Computed properties of Mg3Pd3P4 (P-43m)

Mg3Pd3P4 was modelled from Mg3Cu3As4 (P-43m; itself a randomly generated crystal) by replacing As by P, then replacing Cu by Pd.

Method
VASP relaxed the cell in r2SCAN, with PBE PAW potentials (Mg, P, Pd), a 500 eV cutoff, Gaussian smearing of 0.1 eV. A copy was also relaxed with the machine-learned potential MACE-MPA-0 and LDA (VASP).

Computing times, on virtual CPUs of a shared Intel Xeon server
Method | k-points | One run
r2SCAN (VASP) | 5×5×5 | not given
r2SCAN (GPAW) | 5×5×5 | 8 min on 8 CPUs
LDA (VASP) | 5×5×5 | not given
r2SCAN+rVV10 (VASP) | 5×5×5 | not given
MACE-MPA-0 | n/a | under 1 s on 1 CPU
One run is the wall time to compute the 10-atom cell from scratch, at fixed geometry with those k-points, plus any analysis of its bands, orbitals and charges, which differs between methods.

The formation energy's elemental references include orthorhombic P. The density of states is a broadened average over interpolated bands, and can be 20% or more from the value at the Fermi level itself.

Structure
The crystal is cubic (P-43m). Its primitive cell in POSCAR format:
Mg3Pd3P4
1.0
0 -5.7297 0
5.7297 0 0
0 0 5.7297
Mg Pd P
3 3 4
Direct
0 0.5 0
0 0 0.5
0.5 0 0
0.5 0 0.5
0 0.5 0.5
0.5 0.5 0
0.7109 0.7109 0.7109
0.2891 0.2891 0.7109
0.7109 0.2891 0.2891
0.2891 0.7109 0.2891

Properties
Property | Method and value
Formation energy (eV/atom) | r2SCAN gives −0.411, MACE-MPA-0 gives −0.395, LDA gives −0.410
Volume per atom (Å³) | r2SCAN gives 18.81, MACE-MPA-0 gives 19.39, LDA gives 18.23
Bulk modulus (GPa) | MACE-MPA-0 gives 87
Density of states at E_F (states/eV per atom) | r2SCAN gives 0.47, LDA gives 0.45

It has no band gap in r2SCAN, and the states at the Fermi level are mainly Pd d and P p. With 7×7×7 k-points in place of 5×5×5, r2SCAN gives a density of states at E_F of 0.41 states/eV per atom.

Stability
At 0 K, MACE-MPA-0 finds no imaginary vibration in a supercell of 80 atoms.